Relaxed structures from a DFT study of interstitial H in amorphous In-Zn oxide (In:Zn = 1:2)

They can include metastable forms and reference structures, such as a clean host or a free molecule. Learned potentials proposed many of the starting structures, and made any amorphous part.

A periodic cell (HIn24O84Zn48, charge -1), relaxed in r2SCAN:
157
Lattice="12.4766 0 0 0 12.4766 0 0 0 12.4766" pbc="T T T"
Zn 2.666 7.882 0.011
O 8.711 0.588 0.2
O 9.533 9.143 0.153
O 2.714 9.842 0.23
O 11.225 11.442 0.184
In 0.776 10.599 0.533
In 6.576 12.464 0.583
O 11.916 6.481 0.698
O 11.685 2.187 0.844
In 7.308 9.182 0.799
Zn 10.513 5.16 1.017
O 9.201 6.531 1.002
Zn 9.336 2.298 1.138
O 1.588 4.358 1.227
O 5.194 9.277 1.242
O 4.486 12.226 1.327
In 7.364 5.653 1.38
Zn 10.74 8.02 1.389
In 9.666 11.623 1.542
O 4.408 3.022 1.613
O 0.086 8.963 1.646
In 3.507 5.036 1.677
O 2.887 7.089 1.751
Zn 3.727 10.483 1.814
Zn 0.891 7.11 1.884
O 8.068 3.708 2.03
O 5.421 5.856 1.96
O 7.771 10.902 1.975
In 0.081 3.481 2.216
O 0.939 11.722 2.443
O 6.703 1.049 2.545
Zn 6.201 2.958 2.506
O 9.917 1.045 2.633
In 4.922 7.752 2.632
O 10.926 4.562 2.826
O 7.157 8.127 2.783
Zn 3.075 2.342 3.058
In 11.903 0.451 3.212
Zn 5.194 0.047 3.258
O 1.014 2.029 3.333
O 10.623 7.946 3.36
O 10.766 11.025 3.36
Zn 12.062 9.483 3.481
O 3.227 9.937 3.618
Zn 8.21 1.063 3.719
Zn 9.1 4.08 3.675
O 3.034 4.239 3.683
Zn 7.212 9.982 3.653
O 0.869 6.804 3.806
Zn 8.736 7.592 3.874
Zn 2.156 11.626 3.942
O 3.544 0.714 4.024
O 6.108 3.878 4.145
In 11.333 6.22 4.434
O 4.228 7.05 4.454
O 5.923 11.097 4.493
Zn 4.623 4.908 4.592
Zn 1.638 5.19 4.555
O 9.216 5.803 4.61
Zn 2.35 8.15 4.601
O 8.679 2.646 4.891
Zn 9.633 10.829 4.941
O 8.484 9.248 4.962
O 0.648 9.389 5.125
Zn 0.677 2.508 5.222
O 12.366 4.333 5.19
Zn 4.397 10.197 5.243
O 11.698 1.1 5.265
O 8.49 12.379 5.289
H 6.951 6.258 5.463
Zn 6.797 3.019 5.677
Zn 9.83 1.396 5.78
O 1.708 12.051 5.868
Zn 5.469 6.755 6
In 3.765 0.982 6.144
O 5.816 1.416 6.077
O 2.12 5.877 6.25
O 2.311 2.574 6.292
O 3.306 8.989 6.274
Zn 8.342 5.467 6.366
O 11.404 7.125 6.413
Zn 11.551 9.039 6.391
In 6.671 12.044 6.503
Zn 12.254 12.129 6.458
O 4.75 4.93 6.637
O 10.802 10.823 6.575
Zn 7.831 8.819 6.707
O 4.522 11.526 6.783
In 1.794 10.242 6.947
Zn 2.953 4.348 7.042
Zn 11.729 4.291 6.992
O 7.358 3.96 7.309
O 6.015 8.09 7.276
In 0.979 7.048 7.388
O 9.928 4.54 7.536
O 8.614 7.16 7.485
O 7.883 10.592 7.538
O 9.751 1.141 7.706
Zn 1.473 1.496 7.825
O 0.386 8.978 7.949
Zn 9.553 11.603 7.912
Zn 8.857 2.951 8.047
Zn 4.278 8.646 8.039
O 0.039 2.823 8.101
Zn 5.707 4.389 8.271
O 0.251 0.034 8.382
O 3.292 1.081 8.355
O 12.311 5.714 8.526
In 10.309 6.454 8.517
O 2.729 7.597 8.606
Zn 11.344 1.402 8.789
O 6.393 12.385 8.836
In 7.046 7.184 8.947
In 4.274 11.701 8.927
O 2.688 4.342 9.037
O 2.408 10.575 8.953
Zn 0.759 4.188 9.274
O 5.227 9.763 9.386
Zn 3.518 2.579 9.531
O 5.47 5.98 9.517
O 5.387 3.098 9.695
Zn 1.403 8.824 9.739
In 7.258 10.561 9.665
Zn 6.47 1.482 9.865
O 8.358 2.281 9.856
O 9.405 11.379 9.924
O 8.564 5.792 9.973
In 3.29 6.214 10.039
O 8.084 8.655 9.969
Zn 1.093 11.632 9.973
O 10.818 7.523 10.38
O 11.103 1.449 10.674
Zn 9.268 0.729 10.824
O 0.199 10.01 10.825
In 8.101 4.002 10.929
O 1.561 7.239 10.999
In 10.628 10.013 11.021
O 4.201 11.825 10.985
O 0.257 4.412 11.104
Zn 12.308 6.468 11.265
O 4.252 7.761 11.328
O 3.038 2.269 11.439
In 8.971 7.33 11.439
Zn 11.378 3.163 11.543
In 4.638 9.847 11.505
Zn 5.546 6.317 11.596
O 6.241 1.585 11.809
O 6.712 10.665 11.793
O 1.35 12.366 11.806
Zn 1.945 3.814 11.905
O 3.698 4.997 11.864
In 4.948 3.177 11.979
O 6.555 4.617 12.115
Zn 3.239 0.418 12.217
Zn 12.136 0.689 12.19
O 9.712 3.817 12.257
O 7.026 7.333 12.328

A periodic cell (HIn24O84Zn48, charge -1), relaxed in HSE06:
157
Lattice="12.4766 0 0 0 12.4766 0 0 0 12.4766" pbc="T T T"
Zn 2.679 7.882 0.004
O 9.541 9.127 0.111
O 8.704 0.601 0.216
O 2.703 9.842 0.236
O 11.212 11.469 0.236
In 0.777 10.608 0.552
In 6.573 12.459 0.587
O 11.934 6.467 0.711
O 11.667 2.213 0.837
In 7.304 9.174 0.782
Zn 10.505 5.17 1.027
O 9.196 6.535 0.968
Zn 9.347 2.316 1.138
O 1.616 4.291 1.241
O 5.194 9.249 1.239
In 7.372 5.654 1.344
O 4.502 12.206 1.333
Zn 10.746 8.009 1.372
O 4.417 3.03 1.606
O 0.081 8.976 1.639
In 9.65 11.667 1.582
In 3.513 5.03 1.668
O 2.887 7.069 1.737
Zn 3.737 10.46 1.812
O 5.436 5.842 1.934
Zn 0.891 7.124 1.896
O 8.079 3.732 2.028
O 7.78 10.886 1.953
In 0.077 3.475 2.211
O 6.71 1.047 2.544
Zn 6.212 2.965 2.498
O 0.916 11.729 2.462
In 4.95 7.721 2.614
O 9.929 1.061 2.65
O 10.941 4.559 2.823
O 7.165 8.127 2.763
Zn 3.067 2.358 3.062
In 11.895 0.445 3.246
Zn 5.194 0.051 3.259
O 0.99 2.028 3.332
O 10.626 7.939 3.347
O 10.747 11.037 3.375
Zn 12.046 9.489 3.474
O 3.219 9.967 3.626
Zn 7.207 9.976 3.639
Zn 8.207 1.079 3.734
Zn 9.109 4.085 3.681
O 3.035 4.254 3.675
O 0.867 6.823 3.812
Zn 8.739 7.595 3.878
O 3.547 0.729 4.036
Zn 2.147 11.642 3.958
O 6.102 3.858 4.147
In 11.34 6.23 4.435
O 4.249 7.07 4.434
O 5.929 11.096 4.493
Zn 4.625 4.895 4.594
Zn 1.641 5.212 4.554
O 9.235 5.806 4.611
Zn 2.358 8.182 4.59
O 8.687 2.65 4.898
O 8.471 9.249 4.961
Zn 9.62 10.83 4.966
O 0.642 9.409 5.122
Zn 0.681 2.512 5.221
O 12.375 4.338 5.18
Zn 4.393 10.21 5.242
O 11.699 1.093 5.279
O 8.481 12.385 5.301
H 6.961 6.284 5.426
Zn 6.797 3.017 5.684
Zn 9.828 1.391 5.793
O 1.698 12.039 5.894
Zn 5.47 6.762 5.996
In 3.782 0.989 6.149
O 5.823 1.408 6.094
O 2.13 5.883 6.249
O 2.327 2.564 6.286
O 3.308 8.997 6.277
Zn 8.353 5.476 6.367
O 11.42 7.12 6.402
Zn 11.57 9.036 6.396
In 6.663 12.038 6.503
Zn 12.24 12.114 6.473
O 4.755 4.932 6.628
O 10.787 10.811 6.596
Zn 7.835 8.817 6.714
O 4.523 11.536 6.783
Zn 11.741 4.292 6.987
Zn 2.957 4.354 7.042
In 1.803 10.232 6.952
O 7.359 3.972 7.305
O 6.02 8.08 7.288
In 0.987 7.039 7.384
O 9.939 4.53 7.548
O 8.629 7.157 7.492
O 7.868 10.602 7.541
O 9.752 1.15 7.72
Zn 1.481 1.468 7.807
O 0.405 8.964 7.939
Zn 9.534 11.612 7.921
Zn 4.276 8.634 8.046
O 0.06 2.812 8.086
Zn 8.847 2.958 8.053
Zn 5.709 4.401 8.273
O 0.247 0.029 8.392
O 3.3 1.077 8.355
O 12.327 5.69 8.48
In 10.315 6.42 8.512
O 2.726 7.582 8.607
Zn 11.359 1.41 8.79
In 7.055 7.176 8.94
In 4.265 11.695 8.925
O 6.378 12.375 8.851
O 2.703 4.344 9.039
O 2.399 10.571 8.953
Zn 0.773 4.185 9.257
O 5.215 9.77 9.385
Zn 3.53 2.578 9.532
O 5.465 5.998 9.511
O 5.391 3.105 9.697
Zn 1.372 8.816 9.742
In 7.236 10.554 9.662
Zn 6.461 1.483 9.869
O 8.342 2.3 9.868
O 9.374 11.402 9.941
O 8.516 5.792 9.962
In 3.29 6.218 10.04
O 8.069 8.658 9.954
Zn 1.085 11.618 9.981
O 10.817 7.378 10.361
O 11.1 1.446 10.677
Zn 9.254 0.762 10.835
O 0.148 10.017 10.835
In 8.103 4.02 10.926
O 1.562 7.238 10.996
O 4.171 11.796 10.975
O 0.279 4.384 11.091
In 10.603 10.135 11.085
Zn 12.32 6.433 11.276
O 4.255 7.769 11.318
O 3.058 2.26 11.439
In 8.981 7.338 11.404
Zn 11.37 3.169 11.534
In 4.633 9.844 11.499
Zn 5.553 6.319 11.579
O 6.207 1.56 11.812
O 6.697 10.659 11.795
O 1.334 12.358 11.825
Zn 1.962 3.806 11.905
O 3.703 4.997 11.857
In 4.952 3.175 11.979
O 6.557 4.604 12.108
Zn 3.243 0.408 12.208
Zn 12.131 0.705 12.207
O 9.709 3.835 12.24
O 7.039 7.335 12.308

A periodic cell (HIn24O84Zn48, charge -1), relaxed in r2SCAN:
157
Lattice="12.4766 0 0 0 12.4766 0 0 0 12.4766" pbc="T T T"
Zn 2.696 7.886 0.039
O 9.59 9.15 0.139
O 8.731 0.578 0.227
O 2.782 9.839 0.336
O 11.283 11.489 0.254
In 6.594 0.018 0.568
In 0.844 10.614 0.577
O 12.066 6.288 0.773
O 9.345 6.514 0.79
O 11.672 2.211 0.851
In 7.411 9.157 0.898
Zn 10.513 5.07 1.044
Zn 9.366 2.314 1.146
O 4.478 12.268 1.245
Zn 10.778 7.903 1.314
O 1.843 3.83 1.384
In 7.455 5.814 1.38
O 5.288 9.274 1.351
O 4.539 3.063 1.627
O 0.065 8.943 1.601
In 9.683 11.651 1.576
In 3.542 5.038 1.702
O 5.41 5.917 1.674
O 2.858 7.056 1.774
Zn 0.905 7.141 1.938
Zn 3.848 10.512 1.903
O 8.144 3.822 1.989
O 7.837 10.857 2.093
In 0.048 3.51 2.23
O 0.957 11.77 2.427
O 6.733 1.146 2.483
Zn 6.296 3.083 2.481
O 7.327 7.711 2.601
O 9.922 1.074 2.653
In 5.059 7.697 2.665
O 10.91 4.562 2.903
Zn 2.967 2.467 2.967
Zn 5.109 0.244 3.127
In 11.906 0.465 3.242
O 10.674 7.824 3.293
O 0.923 2.051 3.394
Zn 11.91 9.461 3.411
O 10.762 11.064 3.367
H 5.624 11.251 3.553
Zn 8.197 1.045 3.704
O 3.198 9.973 3.674
Zn 8.937 4.081 3.753
O 3.201 4.299 3.756
O 0.9 6.861 3.884
Zn 8.791 7.608 3.874
Zn 7.283 10.42 3.901
Zn 2.168 11.701 3.92
O 3.482 0.839 3.965
O 6.411 3.955 4.19
O 4.555 6.894 4.437
Zn 2.004 8.463 4.435
In 11.335 6.166 4.47
Zn 4.901 4.958 4.633
Zn 1.811 5.293 4.58
O 9.166 5.786 4.682
O 8.691 2.556 4.937
O 8.633 9.21 4.905
Zn 9.725 10.785 5.008
O 0.472 9.577 5.051
O 8.374 12.231 5.191
O 11.695 1.06 5.317
Zn 0.644 2.517 5.259
O 0.041 4.423 5.253
Zn 4.411 9.947 5.269
O 6.256 10.075 5.478
Zn 6.793 2.849 5.712
Zn 9.812 1.264 5.782
O 1.743 12.031 5.869
O 5.793 1.233 6.013
In 3.71 0.893 6.108
O 3.111 8.73 6.13
O 2.286 2.517 6.316
O 2.366 5.931 6.308
Zn 8.502 5.31 6.438
Zn 4.257 6.912 6.365
O 11.456 7.131 6.433
Zn 11.596 9.057 6.425
Zn 7.525 8.834 6.521
Zn 12.318 12.061 6.458
O 10.827 10.831 6.647
In 6.63 11.879 6.627
O 4.764 4.875 6.663
O 4.295 11.401 6.808
Zn 2.989 4.21 7.03
Zn 11.821 4.253 7.033
In 2.002 10.272 7.013
O 7.387 3.906 7.281
O 8.576 7.087 7.349
O 5.834 7.833 7.291
In 1.053 7.043 7.364
O 10.01 4.468 7.562
O 7.95 10.51 7.633
O 9.75 1.077 7.711
Zn 1.503 1.477 7.889
O 0.514 8.985 7.908
Zn 9.572 11.54 7.972
Zn 8.895 2.893 8.05
O 0.062 2.782 8.164
Zn 5.743 4.419 8.278
O 3.336 1.066 8.363
Zn 4.42 8.541 8.445
O 0.307 12.461 8.4
O 12.398 5.677 8.469
In 10.346 6.456 8.45
O 2.819 7.527 8.627
Zn 11.361 1.329 8.781
O 6.397 12.357 8.829
In 7.091 7.096 8.858
O 2.726 4.302 9.028
In 4.295 11.702 8.98
O 2.473 10.506 9.054
Zn 0.808 4.173 9.308
Zn 3.594 2.567 9.531
O 5.324 9.803 9.493
O 5.484 5.971 9.582
O 5.454 3.106 9.681
In 7.343 10.524 9.726
Zn 6.509 1.478 9.837
O 8.152 8.602 9.848
Zn 1.392 8.792 9.762
O 8.393 2.276 9.856
O 8.59 5.764 9.884
O 9.423 11.41 9.991
Zn 1.125 11.612 10.001
In 3.313 6.142 10.104
O 10.909 7.376 10.334
O 11.151 1.41 10.676
Zn 9.29 0.774 10.859
In 8.122 4.02 10.913
O 0.221 10.005 10.859
O 1.585 7.238 11.013
O 4.263 11.806 11.021
In 10.675 10.144 11.121
O 0.345 4.362 11.153
Zn 12.352 6.408 11.312
In 9.022 7.357 11.32
O 3.144 2.232 11.422
O 4.275 7.787 11.35
Zn 11.409 3.143 11.509
In 4.712 9.857 11.616
Zn 5.59 6.364 11.674
O 6.303 1.6 11.775
O 1.387 12.366 11.813
Zn 1.995 3.703 11.947
O 3.647 4.959 11.885
O 6.792 10.653 11.868
In 5.021 3.205 11.995
O 6.613 4.654 12.112
Zn 3.275 0.422 12.22
Zn 12.198 0.72 12.232
O 9.744 3.775 12.216
O 7.108 7.415 12.247

A periodic cell (HIn24O84Zn48, charge -1), relaxed in HSE06:
157
Lattice="12.4766 0 0 0 12.4766 0 0 0 12.4766" pbc="T T T"
Zn 2.729 7.886 0.011
O 9.584 9.123 0.099
O 8.716 0.594 0.238
O 2.779 9.841 0.328
O 11.261 11.499 0.295
In 6.581 0.031 0.565
In 0.845 10.617 0.591
O 12.05 6.316 0.741
O 9.324 6.496 0.75
O 11.693 2.232 0.843
In 7.409 9.157 0.887
Zn 10.515 5.083 1.042
Zn 9.346 2.333 1.155
O 4.485 12.255 1.244
In 7.441 5.822 1.347
Zn 10.774 7.89 1.285
O 5.283 9.235 1.335
O 1.791 3.942 1.382
O 4.508 3.05 1.621
O 0.064 8.948 1.578
In 9.659 11.695 1.602
In 3.544 5.034 1.699
O 2.873 7.048 1.74
O 5.437 5.829 1.812
Zn 0.91 7.136 1.911
Zn 3.863 10.49 1.902
O 8.124 3.837 1.988
O 7.844 10.847 2.078
In 0.048 3.489 2.248
O 0.936 11.77 2.441
O 6.732 1.144 2.489
Zn 6.274 3.093 2.485
O 7.335 7.714 2.568
O 9.938 1.098 2.66
In 5.085 7.666 2.656
O 10.924 4.565 2.884
Zn 2.994 2.473 3.032
Zn 5.108 0.237 3.119
In 11.9 0.448 3.264
O 10.653 7.812 3.265
O 0.934 2.039 3.388
Zn 11.861 9.465 3.366
O 10.724 11.079 3.37
H 5.596 11.197 3.488
Zn 8.198 1.064 3.714
Zn 8.927 4.081 3.748
O 3.191 9.985 3.669
O 3.212 4.317 3.755
O 0.889 6.863 3.853
Zn 8.78 7.604 3.868
Zn 7.262 10.439 3.897
Zn 2.151 11.685 3.941
O 3.495 0.82 3.997
O 6.386 3.912 4.212
In 11.34 6.175 4.448
Zn 1.954 8.503 4.427
O 4.639 6.944 4.466
Zn 4.924 4.998 4.632
Zn 1.799 5.303 4.559
O 9.182 5.781 4.676
O 8.701 2.559 4.948
O 8.582 9.209 4.896
O 0.42 9.602 4.987
Zn 9.705 10.769 5.026
O 0.037 4.404 5.218
O 8.374 12.239 5.199
O 11.706 1.036 5.32
Zn 0.656 2.501 5.257
Zn 4.402 9.921 5.261
O 6.231 10.152 5.497
Zn 6.79 2.835 5.732
Zn 9.821 1.259 5.791
O 1.737 11.995 5.898
In 3.71 0.865 6.131
O 5.782 1.213 6.056
O 3.072 8.721 6.096
O 2.306 2.494 6.31
O 2.356 5.916 6.286
Zn 8.535 5.294 6.438
Zn 4.239 6.937 6.383
O 11.498 7.125 6.41
Zn 11.649 9.057 6.414
Zn 7.481 8.877 6.516
Zn 12.318 12.015 6.461
O 4.764 4.897 6.666
O 10.812 10.808 6.659
In 6.647 11.896 6.657
O 4.228 11.372 6.855
Zn 2.997 4.209 7.015
Zn 11.839 4.263 7.009
In 2.106 10.284 7.073
O 7.396 3.904 7.287
O 8.637 7.063 7.349
O 5.872 7.852 7.309
In 1.088 7.047 7.35
O 10.033 4.46 7.574
O 9.754 1.082 7.722
O 7.946 10.527 7.652
Zn 1.503 1.454 7.873
O 0.576 8.988 7.884
Zn 9.578 11.54 7.988
O 0.073 2.775 8.134
Zn 8.899 2.901 8.07
Zn 5.741 4.422 8.271
O 3.33 1.055 8.384
O 12.433 5.677 8.431
In 10.385 6.438 8.429
O 0.303 12.455 8.407
O 2.88 7.476 8.584
Zn 4.512 8.447 8.597
Zn 11.377 1.336 8.781
In 7.155 7.07 8.818
O 6.39 12.361 8.844
O 2.726 4.291 9.02
In 4.299 11.704 9.008
O 2.475 10.498 9.12
Zn 0.806 4.163 9.283
Zn 3.588 2.563 9.546
O 5.487 6.017 9.536
O 5.334 9.834 9.526
O 5.44 3.119 9.684
In 7.343 10.518 9.738
Zn 6.5 1.495 9.847
O 8.131 8.594 9.847
Zn 1.369 8.81 9.768
O 8.382 2.296 9.875
O 8.565 5.748 9.894
O 9.406 11.418 10.01
Zn 1.104 11.61 10.016
In 3.289 6.117 10.093
O 10.898 7.303 10.301
O 11.152 1.408 10.679
Zn 9.288 0.795 10.869
In 8.121 4.027 10.939
O 0.174 10.015 10.867
O 1.593 7.246 10.978
O 4.271 11.818 11.036
O 0.345 4.35 11.123
In 10.653 10.205 11.166
Zn 12.361 6.395 11.289
In 9.025 7.354 11.296
O 4.284 7.811 11.291
O 3.134 2.247 11.44
Zn 11.407 3.144 11.516
Zn 5.63 6.391 11.553
In 4.712 9.879 11.631
O 6.286 1.615 11.788
O 1.373 12.355 11.838
O 3.656 4.974 11.874
O 6.79 10.663 11.88
In 5.008 3.215 11.998
Zn 1.987 3.723 11.966
O 6.589 4.668 12.096
Zn 3.266 0.426 12.224
Zn 12.184 0.718 12.249
O 9.738 3.769 12.219
O 7.104 7.416 12.244

A periodic cell (HIn24O84Zn48, charge -1), relaxed in r2SCAN:
157
Lattice="12.4766 0 0 0 12.4766 0 0 0 12.4766" pbc="T T T"
O 9.555 9.139 0.052
O 8.706 0.64 0.201
O 2.719 9.848 0.2
O 11.217 11.514 0.231
In 6.542 0.048 0.556
O 11.971 6.447 0.62
In 0.789 10.626 0.574
O 9.294 6.48 0.74
O 11.729 2.255 0.81
In 7.397 9.203 0.762
Zn 10.576 5.117 0.991
Zn 9.379 2.344 1.135
O 5.274 9.236 1.203
Zn 10.711 7.938 1.299
O 1.67 4.406 1.371
In 7.402 5.884 1.387
O 4.489 12.177 1.371
In 9.618 11.715 1.549
O 4.552 3.202 1.63
O 2.825 7.138 1.648
O 0.016 8.967 1.582
In 3.597 5.183 1.75
Zn 0.894 7.098 1.8
Zn 3.763 10.351 1.822
O 7.761 10.904 2.006
O 8.094 3.872 2.075
In 0.165 3.426 2.261
O 5.506 5.91 2.277
Zn 6.373 3.034 2.416
O 0.819 11.779 2.422
O 6.698 1.05 2.516
O 7.47 7.887 2.503
O 9.879 1.136 2.648
O 10.992 4.558 2.809
In 5.331 7.85 2.994
Zn 5.149 0.069 3.247
In 11.804 0.445 3.316
O 10.582 7.893 3.289
Zn 11.813 9.529 3.341
O 10.585 11.079 3.372
O 0.834 1.945 3.453
Zn 3.83 2.69 3.513
O 2.974 10.135 3.546
Zn 8.175 1.032 3.722
Zn 9.225 4.03 3.681
Zn 7.239 10.205 3.71
O 3.335 4.582 3.839
O 0.867 6.904 3.789
Zn 8.732 7.55 3.944
Zn 2.123 11.894 3.855
O 3.569 0.852 4.073
O 5.684 3.25 4.23
Zn 1.842 8.613 4.294
In 11.364 6.235 4.416
Zn 1.735 5.317 4.517
O 9.293 5.754 4.621
O 5.786 11.133 4.556
Zn 4.511 9.628 4.738
Zn 5.148 5.018 4.751
O 8.637 2.62 4.897
O 8.353 9.229 4.945
O 0.347 9.674 4.975
Zn 9.588 10.784 5.038
O 6.632 6.271 5.103
O 0.011 4.407 5.186
Zn 0.62 2.476 5.275
O 8.389 12.332 5.291
O 11.655 0.995 5.408
Zn 6.77 2.749 5.733
Zn 9.776 1.329 5.816
H 6.302 6.841 5.823
O 3.191 8.649 5.854
O 1.797 11.979 5.922
In 3.68 0.806 6.215
Zn 8.273 5.373 6.245
O 2.276 2.484 6.318
O 2.237 5.898 6.269
O 5.711 1.28 6.358
O 11.443 7.181 6.424
Zn 11.65 9.105 6.425
In 6.541 11.891 6.547
Zn 12.352 11.918 6.457
O 4.656 5.01 6.724
Zn 4.003 6.933 6.671
Zn 7.649 8.765 6.692
O 10.736 10.801 6.651
Zn 11.737 4.222 6.947
Zn 2.92 4.191 6.982
In 2.356 10.219 7.007
O 4.347 11.308 6.955
O 7.296 3.919 7.23
O 8.575 7.081 7.317
O 5.855 7.935 7.314
In 0.973 7.02 7.358
O 9.928 4.488 7.455
O 7.826 10.531 7.535
O 9.662 1.139 7.741
O 0.685 9.02 7.808
Zn 1.424 1.437 7.856
Zn 9.476 11.62 7.902
O 12.466 2.76 8.086
Zn 8.824 2.982 8.062
Zn 5.677 4.363 8.261
O 12.351 5.624 8.421
In 10.314 6.404 8.371
O 2.998 7.398 8.402
O 0.24 12.437 8.405
O 3.225 1.03 8.453
Zn 11.305 1.312 8.76
In 7.116 7.027 8.842
Zn 4.547 8.428 8.833
O 6.433 12.384 8.898
O 2.655 4.257 9.002
O 2.514 10.494 9.126
In 4.331 11.759 9.077
Zn 0.728 4.102 9.267
O 5.453 5.97 9.514
Zn 3.485 2.537 9.606
O 5.346 9.899 9.586
O 5.349 3.107 9.706
Zn 1.333 8.896 9.727
In 7.352 10.565 9.714
O 8.116 8.605 9.799
Zn 6.475 1.516 9.878
O 8.339 2.353 9.867
O 8.541 5.722 9.886
O 9.388 11.457 9.923
In 3.23 6.074 10.025
Zn 1.12 11.644 9.983
O 10.862 7.365 10.212
O 11.124 1.442 10.662
Zn 9.254 0.83 10.826
O 1.57 7.271 10.818
O 0.156 10.048 10.823
In 8.057 4.03 11.016
O 0.322 4.402 11.105
O 4.247 7.853 11.104
In 10.622 10.21 11.084
O 4.329 11.943 11.126
Zn 12.324 6.446 11.185
In 9.02 7.347 11.277
O 3.048 2.307 11.535
Zn 11.4 3.172 11.507
Zn 5.566 6.423 11.506
In 4.714 9.938 11.657
O 6.317 1.718 11.84
O 6.841 10.74 11.825
O 1.371 12.369 11.819
O 3.686 5.069 11.879
In 4.954 3.259 12.006
Zn 1.953 3.842 12.046
Zn 12.175 0.73 12.219
O 9.72 3.772 12.247
O 6.528 4.736 12.177
O 7.06 7.404 12.197
Zn 3.224 0.452 12.316
Zn 2.72 7.889 12.38

A periodic cell (HIn24O84Zn48, charge -1), relaxed in HSE06:
157
Lattice="12.4766 0 0 0 12.4766 0 0 0 12.4766" pbc="T T T"
O 9.553 9.13 0.019
O 8.7 0.643 0.208
O 2.707 9.848 0.203
O 11.201 11.516 0.256
In 6.537 0.043 0.565
O 11.971 6.442 0.619
In 0.789 10.634 0.588
O 9.286 6.477 0.704
In 7.395 9.199 0.742
O 11.721 2.264 0.802
Zn 10.565 5.125 1.001
Zn 9.387 2.345 1.13
O 5.278 9.227 1.177
Zn 10.706 7.931 1.278
O 1.692 4.352 1.388
In 7.403 5.888 1.359
O 4.502 12.164 1.377
O 4.566 3.22 1.627
O 2.796 7.111 1.616
O 0.003 8.979 1.567
In 9.605 11.734 1.563
In 3.594 5.185 1.752
Zn 0.876 7.114 1.812
Zn 3.771 10.337 1.814
O 7.772 10.884 1.995
O 8.097 3.892 2.075
In 0.157 3.415 2.249
O 5.502 5.934 2.214
Zn 6.383 3.035 2.419
O 0.808 11.783 2.432
O 6.705 1.045 2.518
O 7.484 7.874 2.476
O 9.889 1.135 2.65
O 11.005 4.553 2.806
In 5.359 7.844 2.97
Zn 5.15 0.068 3.255
In 11.795 0.431 3.333
O 10.586 7.873 3.272
Zn 11.786 9.527 3.325
O 0.794 1.943 3.448
O 10.568 11.084 3.373
Zn 3.844 2.702 3.508
O 2.976 10.138 3.538
Zn 8.183 1.036 3.728
Zn 9.228 4.037 3.683
Zn 7.231 10.199 3.704
O 3.342 4.597 3.836
O 0.859 6.912 3.796
Zn 8.74 7.554 3.931
Zn 2.125 11.889 3.862
O 3.571 0.86 4.082
O 5.692 3.249 4.232
Zn 1.835 8.633 4.312
In 11.369 6.237 4.419
Zn 1.741 5.334 4.52
O 9.308 5.757 4.626
O 5.787 11.127 4.565
Zn 4.51 9.607 4.715
Zn 5.145 5.002 4.78
O 8.645 2.618 4.899
O 8.351 9.228 4.94
O 0.323 9.678 4.954
O 6.627 6.266 5.107
Zn 9.583 10.786 5.052
O 0.015 4.41 5.188
Zn 0.623 2.477 5.267
O 8.386 12.334 5.297
O 11.656 0.981 5.411
Zn 6.774 2.739 5.738
Zn 9.776 1.319 5.825
H 6.303 6.837 5.824
O 3.189 8.662 5.863
O 1.805 11.96 5.939
In 3.683 0.802 6.219
Zn 8.281 5.382 6.249
O 5.71 1.264 6.349
O 2.283 2.474 6.313
O 2.239 5.905 6.273
O 11.457 7.177 6.424
Zn 11.67 9.105 6.427
In 6.529 11.884 6.543
Zn 12.351 11.911 6.469
O 4.648 5.007 6.735
Zn 4.005 6.939 6.694
Zn 7.654 8.77 6.694
O 10.73 10.791 6.665
Zn 2.911 4.193 6.99
Zn 11.745 4.232 6.953
In 2.384 10.221 7.024
O 4.349 11.322 6.97
O 7.297 3.922 7.228
O 8.588 7.084 7.325
O 5.866 7.927 7.324
In 0.982 7.02 7.358
O 9.936 4.494 7.472
O 7.808 10.544 7.535
O 9.665 1.147 7.751
O 0.709 9.013 7.793
Zn 1.434 1.431 7.851
Zn 9.465 11.622 7.909
O 0.005 2.765 8.083
Zn 8.819 2.99 8.071
Zn 5.682 4.375 8.269
O 12.365 5.63 8.408
In 10.326 6.401 8.359
O 3.001 7.391 8.412
O 0.244 12.445 8.41
O 3.234 1.033 8.457
Zn 11.319 1.323 8.759
In 7.132 7.03 8.837
Zn 4.573 8.39 8.88
O 6.423 12.384 8.917
O 2.66 4.258 9.009
O 2.509 10.498 9.125
In 4.332 11.758 9.081
Zn 0.733 4.112 9.263
O 5.456 6 9.505
Zn 3.499 2.539 9.614
O 5.341 9.903 9.592
O 5.355 3.118 9.715
Zn 1.315 8.903 9.726
In 7.337 10.567 9.716
O 8.104 8.613 9.79
Zn 6.472 1.523 9.892
O 8.33 2.371 9.883
O 8.525 5.728 9.882
O 9.373 11.455 9.933
In 3.224 6.072 10.026
Zn 1.116 11.639 9.989
O 10.852 7.316 10.196
O 11.12 1.437 10.662
Zn 9.248 0.839 10.829
O 1.568 7.269 10.805
O 0.125 10.056 10.818
In 8.076 4.052 11.014
O 0.33 4.385 11.103
O 4.246 7.861 11.091
In 10.609 10.252 11.108
O 4.298 11.919 11.12
Zn 12.327 6.435 11.185
In 9.02 7.356 11.254
O 3.066 2.308 11.541
Zn 11.397 3.169 11.503
Zn 5.565 6.422 11.501
In 4.711 9.94 11.655
O 6.836 10.746 11.827
O 1.355 12.363 11.835
O 6.28 1.693 11.851
O 3.694 5.071 11.865
In 4.962 3.263 12.01
Zn 1.964 3.842 12.05
Zn 12.158 0.726 12.228
O 9.722 3.777 12.24
O 6.54 4.725 12.164
O 7.066 7.407 12.178
Zn 3.222 0.451 12.31
Zn 2.722 7.893 12.367
